Tetragonal VTeF2 from first principles

This crystal was derived from TaTeF2 (P4/mmm; itself a randomly generated crystal) by replacing Ta by V.

How was it computed?
The geometry is from PBEsol (VASP, 520 eV cutoff) under symmetry constraints. Single-point runs followed with LDA+U (GPAW; U = 3.25 eV on V 3d). Values from r2SCAN+rVV10 (VASP) follow a separate relaxation.

Computing times, on virtual CPUs of a shared Intel Xeon server
Method | k-points | One run
PBEsol (VASP) | 9×9×7 | not given
LDA+U (GPAW) | 9×9×7 | 1.9 min on 2 CPUs
r2SCAN+rVV10 (VASP) | 9×9×7 | not given
One run is the wall time to compute the 4-atom cell from scratch, at fixed geometry with those k-points, plus any analysis of its bands, orbitals and charges, which differs between methods.

A machine-learned potential finds that this structure, once disturbed, distorts and gains at least 104 meV per atom. PBEsol often misses the gap of magnetic compounds like this one. The density of states is a broadened average over interpolated bands, and can be 20% or more from the value at the Fermi level itself. Bulk VTeF2 was computed with parallel spins. At its relaxed geometry under PBEsol, the lower of two antiparallel starts ends about 45 meV per magnetic atom lower, so the moment, gap and stability given are not the ground state's.

Where are the atoms?
The crystal is tetragonal (P4/mmm). Its primitive cell in extended XYZ format, in Å:
4
Lattice="3.7899 0 0 0 3.7899 0 0 0 5.3286" pbc="T T T"
F 0 1.895 2.664
F 1.895 0 2.664
Te 1.895 1.895 0
V 1.895 1.895 2.664

What is known of its stability?
At 0 K, local-orbital WC in the program SIESTA finds no imaginary vibration at the zone centre.

What does the calculation predict?
Formation energy (eV/atom): PBEsol gives −1.774
Spin moment per atom (μB): PBEsol gives 0.29, LDA+U gives 0.45, r2SCAN+rVV10 gives 0.51
Volume per atom (Å³): PBEsol gives 19.13
Density of states at E_F (states/eV per atom): PBEsol gives 0.81, LDA+U gives 0.34, r2SCAN+rVV10 gives 0.60

It has no band gap in PBEsol, and the states at the Fermi level are mainly V d. The machine-learned potential SevenNet-l3i5 has no result, as it relaxes the crystal to another structure.